Relaxed surfaces of GeSr15O16 (R3m)

Miller indices refer to the conventional cell with roughly a = 14.5 Å, c = 9.0 Å. A slab's termination, or an adsorbate's site, needn't be the most stable one. Unless it was free, the lattice is the bulk crystal's, which may come from another functional.

A (02-21) slab (2 Ge, 32 O and 30 Sr atoms), relaxed in r2SCAN with the first 32 atoms held:
64
Lattice="10.3124 0 0 -0.0777 10.3121 0 0 0 23.3053" pbc="T T F"
O -0.031 10.266 10.043
O 5.273 5.002 10.068
Sr 2.539 5.104 10.283
Sr 5.15 7.735 10.283
Sr -0.006 7.779 10.328
Sr 2.456 10.26 10.328
Sr 0.035 2.455 10.449
O 2.606 2.517 10.388
Sr 5.198 2.467 10.438
O 7.792 2.501 10.404
Sr 7.807 5.096 10.438
O -0.007 5.168 10.367
O 2.581 7.673 10.374
O 7.737 7.687 10.388
O 5.067 10.28 10.367
Sr 7.78 10.259 10.449
O 5.144 2.519 12.938
O 2.599 5.105 12.893
Sr 5.183 5.091 12.856
O 7.755 5.149 12.938
O 5.149 7.675 12.893
Sr 7.857 2.437 12.958
Sr 2.534 2.558 12.958
O 0.047 2.843 12.954
Sr 0.027 5.186 12.952
Sr 2.651 7.604 12.965
Sr 7.695 7.759 12.958
Sr 5.049 10.246 12.952
O 7.392 10.244 12.954
O 0.116 7.974 13.062
O 2.262 10.136 13.062
Ge 0.279 9.958 13.238
Sr 0.001 10.233 7.691
Sr 5.146 0.077 7.836
Sr 2.523 2.688 7.809
Sr 10.196 5.166 7.836
Sr 2.712 7.543 7.75
Sr 7.565 7.769 7.809
O 2.62 0.083 7.866
Sr 7.859 2.435 7.875
O 0.008 2.581 7.905
O 2.195 5.138 7.936
O 10.172 7.691 7.866
O 5.114 8.078 7.936
O 7.654 10.284 7.905
O 5.339 2.818 8.013
Ge 5.527 4.75 8.031
O 7.457 4.951 8.013
O 0.109 10.127 15.203
Sr 0.053 2.548 15.372
Sr 5.211 2.518 15.434
O 7.808 2.485 15.437
O 5.187 5.087 15.355
Sr 7.756 5.083 15.434
Sr 7.687 10.24 15.372
O 2.627 2.487 15.454
O 0.048 5.114 15.452
Sr 2.63 5.071 15.48
O 2.618 7.636 15.492
Sr 5.183 7.644 15.48
O 7.767 7.667 15.454
O 5.121 10.225 15.452
Sr 0.031 7.619 15.568
Sr 2.616 10.224 15.568

A (02-21) slab (2 Ge, 32 O and 30 Sr atoms), relaxed in r2SCAN with the first 32 atoms held:
64
Lattice="10.3124 0 0 -0.0777 10.3121 0 0 0 23.7509" pbc="T T F"
O 0.071 2.48 10.55
Sr 0.027 10.208 10.513
O 7.755 10.222 10.55
Sr 7.885 2.41 10.622
Sr 2.617 2.564 10.615
O 2.314 5.049 10.611
Sr -0.03 5.052 10.609
O -0.012 7.636 10.594
Sr 2.701 7.554 10.615
Sr 7.69 7.676 10.615
O 5.203 7.96 10.611
O 2.599 10.266 10.594
Sr 5.183 10.304 10.609
O 5.35 2.779 10.718
O 7.496 4.941 10.718
Ge 5.513 4.763 10.895
O 5.35 4.925 12.88
O 0.047 10.188 12.856
Sr 2.617 5.027 13.096
Sr 0.071 7.702 13.14
Sr 5.227 7.657 13.096
Sr 2.534 10.183 13.14
O 2.684 2.44 13.201
O 7.87 2.424 13.217
O 0.071 5.091 13.18
O 2.659 7.596 13.187
O 7.815 7.61 13.201
O 5.144 10.203 13.18
Sr 0.113 2.378 13.262
Sr 5.276 2.39 13.25
Sr 7.885 5.019 13.25
Sr 7.857 10.181 13.262
O 5.215 5.059 7.706
Sr 0.074 2.511 8.021
Sr 5.232 2.591 8.004
Sr 7.683 5.061 8.004
O 0.009 10.226 8.031
Sr 7.724 10.219 8.021
O -0.028 5.061 8.125
Sr 2.693 5.07 8.119
Sr 0.03 7.613 8.069
Sr 5.185 7.581 8.119
Sr 2.622 10.225 8.069
O 5.174 10.302 8.125
O 2.677 2.502 8.176
O 7.799 2.495 8.158
O 2.619 7.636 8.18
O 7.753 7.616 8.176
O 2.712 5.022 15.638
O 5.234 7.562 15.638
Sr 2.56 2.544 15.735
O 5.165 2.459 15.723
O 0.105 2.796 15.657
Sr 5.328 4.947 15.74
Sr 0.052 5.102 15.696
O 7.814 5.128 15.723
Sr 2.812 7.444 15.654
Sr 7.71 7.732 15.735
O 0.274 7.93 15.741
O 2.307 9.978 15.741
Sr 5.133 10.221 15.696
O 7.439 10.186 15.657
Sr 7.994 2.301 15.799
Ge 0.532 9.707 16.124

A (12-32) slab (4 Ge, 64 O and 60 Sr atoms), relaxed in r2SCAN with the first 57 atoms held:
128
Lattice="10.3124 0 0 -5.0785 16.2682 0 0 0 30.1207" pbc="T T F"
O 2.676 1.693 12.542
Sr 5.261 1.718 12.511
Sr 0.149 9.75 12.529
Sr 5.305 9.806 12.501
Sr 0.105 1.597 12.572
O 7.832 1.637 12.57
O -2.42 9.818 12.616
O 2.737 9.836 12.607
O 5.428 12.466 13.163
O 0.125 3.819 13.317
Sr 2.695 12.301 13.335
Sr 2.612 4.087 13.41
O 5.222 4.132 13.404
Sr 7.935 4.203 13.449
O 0.149 12.214 13.395
Sr -2.35 12.26 13.484
Sr 5.204 6.578 14.236
O 7.548 6.58 14.239
O -2.365 14.732 14.275
O 2.762 14.722 14.254
Sr 0.19 14.761 14.332
Sr 5.353 14.753 14.317
O 2.418 6.648 14.375
Ge 0.435 6.761 14.599
O 5.281 0.994 14.74
O 0.066 0.878 15.043
Sr 7.768 0.909 15.011
Sr -2.462 8.935 15.03
O 5.305 9.036 14.996
Sr 2.779 0.872 15.127
O 0.272 8.699 15.061
Sr 2.806 9.08 15.086
Sr 0.149 3.319 15.769
Sr 5.305 3.263 15.798
O -2.402 11.417 15.838
Sr 0.182 11.378 15.84
O 2.754 11.473 15.81
Sr 5.338 11.498 15.779
O 2.737 3.331 15.884
O 7.893 3.348 15.875
O 0.272 5.979 16.431
Sr 7.851 5.813 16.603
O 0.202 13.599 16.585
O 5.305 5.726 16.663
Sr 2.689 13.868 16.678
O 5.3 13.912 16.672
Sr -2.3 13.983 16.717
Sr 2.806 5.772 16.753
Sr 0.048 0.091 17.505
O 2.392 0.092 17.507
O -2.394 8.234 17.523
O 2.792 8.244 17.543
O 7.574 0.161 17.644
Sr 0.197 8.266 17.586
Sr 5.347 8.273 17.6
Ge 5.591 0.274 17.868
O 5.358 10.774 18.008
Sr -0.089 3.504 7.871
O 2.143 3.593 7.975
Ge 5.631 3.636 8.123
O 7.536 3.639 8.109
Sr 2.647 5.769 8.43
O 0.015 5.847 8.612
Sr 7.872 5.967 8.613
O 5.348 5.561 8.652
Sr 0.136 8.334 9.249
Sr 5.218 8.136 9.344
O 2.687 8.24 9.387
O -2.533 8.261 9.461
Sr 2.676 2.672 9.973
O 5.357 2.86 9.956
Sr -2.605 10.62 10.141
Sr 2.867 10.788 10.136
O 0.02 2.662 10.184
O 5.264 10.297 10.185
O -0.007 10.67 10.237
Sr 7.867 2.673 10.264
Sr 0.146 5.047 11.047
O 2.703 4.98 11.014
Sr 0.043 13.012 10.984
Sr 5.258 5.039 11.058
O 7.871 5.008 11.075
O 2.354 13.038 11.116
O -2.71 13.166 11.242
Ge 5.66 13.337 11.325
O 0.133 7.548 11.49
Sr 2.615 7.447 11.701
Sr 2.697 15.317 11.747
O 5.207 7.409 11.826
Sr 7.943 7.406 11.829
O 5.485 15.176 11.944
O 0.16 15.425 11.936
Sr -2.313 15.529 11.892
O 0.217 10.722 18.223
Sr -2.391 10.754 18.169
Sr 2.785 10.755 18.199
Sr 2.74 2.411 18.252
Sr 7.943 2.551 18.297
O 5.426 2.229 18.426
O 0.152 2.487 18.373
O -2.349 13.145 19.049
Sr 0.209 13.098 18.972
Sr 5.37 13.11 19.018
Sr 0.194 4.887 19.054
O 2.768 4.889 19.142
Sr 5.35 4.877 19.06
O 7.922 4.927 19.124
O 2.789 13.138 19.062
O 0.342 15.723 19.634
Sr -2.397 15.557 19.798
Sr 7.931 7.255 19.944
O 5.356 15.538 19.872
O 0.197 7.163 19.957
O 5.343 7.159 19.956
Sr 2.766 7.256 19.968
Sr 2.854 15.503 19.987
O 2.776 1.641 20.668
O 7.923 1.65 20.712
Sr 0.18 1.656 20.732
Sr 5.347 1.675 20.823
O 0.186 4.104 21.437
Sr 2.754 4.028 21.514
Sr 7.937 4.041 21.536
O 5.349 4.082 21.465
Sr 0.19 6.395 22.235
O 2.77 6.351 22.179
Sr 5.348 6.38 22.239
O 7.924 6.36 22.175

A (13-41) slab (4 Ge, 64 O and 60 Sr atoms), relaxed in r2SCAN with the first 57 atoms held:
128
Lattice="10.3124 0 0 5.0007 16.3413 0 0 0 30.164" pbc="T T F"
Ge 10.514 15.894 12.001
O 5.125 10.638 12.32
Sr 2.701 2.29 12.616
O 10.3 2.374 12.622
Sr 7.612 10.543 12.588
O 10.223 10.55 12.632
Sr 7.69 2.405 12.654
O 5.203 2.676 12.74
Sr 12.936 10.504 12.703
O 7.755 4.842 13.396
Sr 10.339 4.84 13.356
O 2.599 4.87 13.452
Sr 5.183 4.901 13.478
Sr 5.113 12.884 13.495
Sr 10.276 12.899 13.488
O 12.871 12.942 13.466
O 7.685 12.962 13.456
O 10.351 15.421 13.936
O 10.306 7.281 14.207
Sr 7.618 15.45 14.173
Sr 7.807 7.191 14.253
Sr 2.539 7.34 14.295
Sr 12.885 15.393 14.317
O 5.072 15.484 14.273
O 5.273 7.511 14.461
Sr 5.227 1.605 15.003
O 2.659 1.518 15.07
O 7.815 1.526 15.087
Sr 10.384 1.633 15.059
O 7.418 9.563 15.143
Sr 10.205 9.702 15.074
O 12.548 9.699 15.075
Ge 5.436 9.338 15.255
O 10.359 4.082 15.574
Sr 2.534 3.987 15.842
O 5.144 3.994 15.886
Sr 12.936 12.075 15.87
Sr 7.612 12.191 15.908
O 10.223 12.159 15.876
Sr 7.857 3.948 15.957
O 5.125 12.462 15.994
O 7.677 14.627 16.65
Sr 10.261 14.626 16.61
Sr 5.198 6.343 16.741
Sr 10.347 6.328 16.748
O 2.606 6.406 16.71
O 7.792 6.386 16.72
Sr 5.105 14.686 16.731
O 12.833 14.655 16.706
O 5.273 8.865 17.19
Sr 12.852 8.894 17.426
Sr 2.728 0.635 17.507
O 5.227 0.725 17.461
Sr 7.773 0.784 17.548
O 10.306 8.928 17.527
Sr 7.807 8.837 17.571
O 10.506 0.955 17.715
Sr 7.675 4.396 7.935
Sr 2.716 4.014 7.962
O 5.161 4.204 8.044
O 10.513 4.38 8.093
Ge 10.699 6.149 8.71
O 2.335 6.298 8.729
O 7.361 6.55 8.726
Sr 5.024 6.593 8.674
Sr 7.872 8.878 9.302
O 4.987 8.965 9.445
Sr 12.705 9.029 9.42
O 10.265 9.281 9.632
Sr 5.132 11.396 10.087
O 2.626 3.331 10.23
Sr 10.342 3.266 10.231
O 7.808 3.41 10.175
Sr 5.228 3.179 10.263
O 12.785 11.389 10.297
O 7.688 11.471 10.282
Sr 10.218 11.481 10.283
O 10.42 5.68 10.733
Sr 7.707 5.751 10.995
Sr 2.651 5.665 11.114
O 5.148 5.724 11.081
Sr 12.876 13.717 11.064
O 5.043 13.827 11.127
Sr 7.613 13.937 11.07
O 10.34 14.075 11.324
O 2.568 8.121 11.835
O 7.741 8.132 11.818
Sr 5.151 8.234 11.787
Sr 10.303 8.167 11.755
Sr 4.954 16.187 11.902
O 12.467 16.064 12.009
O 7.237 16.188 11.981
Sr 5.135 11.435 18.164
O 7.712 11.411 18.23
Sr 10.293 11.429 18.206
O 12.888 11.404 18.22
Sr 5.118 3.135 18.28
O 7.476 3.091 18.367
Ge 10.676 2.756 18.487
O 2.368 2.952 18.453
O 10.268 13.847 18.962
Sr 2.53 5.549 19.091
O 5.148 5.549 19.15
Sr 7.865 5.488 19.073
O 5.126 13.832 19.067
Sr 7.704 13.764 19.096
Sr 12.841 13.788 19.054
O 10.367 5.853 19.228
O 7.687 16.186 19.908
Sr 10.262 16.189 19.902
O 12.853 16.228 19.88
O 2.655 7.838 19.986
O 7.726 7.83 19.979
Sr 5.187 7.865 19.984
Sr 10.37 8.047 20.019
Sr 5.104 16.134 19.982
O 10.486 2.274 20.375
Sr 7.756 2.316 20.628
O 5.191 2.249 20.656
Sr 2.696 2.224 20.809
Sr 10.373 4.734 21.404
O 2.629 4.678 21.48
Sr 5.212 4.659 21.509
O 7.812 4.685 21.471
O 5.205 6.972 22.164
Sr 7.792 7.005 22.234
O 10.37 6.998 22.204
Sr 2.623 7.004 22.252
